Relaxed point defects in Ni3PdSi4 (P21/m)

Each is one defect in a periodic cell, named by the atoms that it adds and removes. Nearby atoms may have rearranged, and its site needn't be the most stable one. Unless it was free, the lattice is the bulk crystal's, which may come from another functional.

One interstitial He atom (HeNi12Pd4Si16), relaxed in r2SCAN with the lattice free:
33
Lattice="5.2314 3.4126 -0.0052 -5.2314 3.4126 0.0052 15.629 0 11.5133" pbc="T T T"
Si 1.058 1.007 0.483
Si 1.058 4.209 0.483
Ni 2.591 2.608 1.155
Ni 2.587 6.021 1.229
Pd 5.216 2.608 1.782
Pd -0.057 2.608 1.863
Si 3.466 0.92 2.528
Si 3.466 4.295 2.528
Si 1.688 2.608 3.481
Si 6.913 2.608 3.473
Ni 5.24 0.908 4.023
Ni 5.24 4.308 4.023
Ni 2.635 4.314 4.704
Ni 7.866 4.314 4.699
Si 4.291 2.608 5.255
Si 9.507 2.608 5.253
Si 6.144 4.317 6.19
Si 11.375 4.312 6.185
Ni 13.035 2.608 6.725
Ni 7.786 2.608 6.751
Ni 10.407 2.608 7.43
Ni 10.411 6.021 7.415
Si 8.74 4.305 7.982
Si 13.972 4.323 7.976
Si 12.213 2.608 8.85
Si 12.18 6.021 8.913
Pd 15.656 4.243 9.652
Pd 10.425 4.385 9.657
Ni 13.06 0.832 10.308
Ni 13.06 4.384 10.308
He 11.61 2.608 10.915
Si 14.495 2.608 11.038
Si 14.542 6.021 11.012
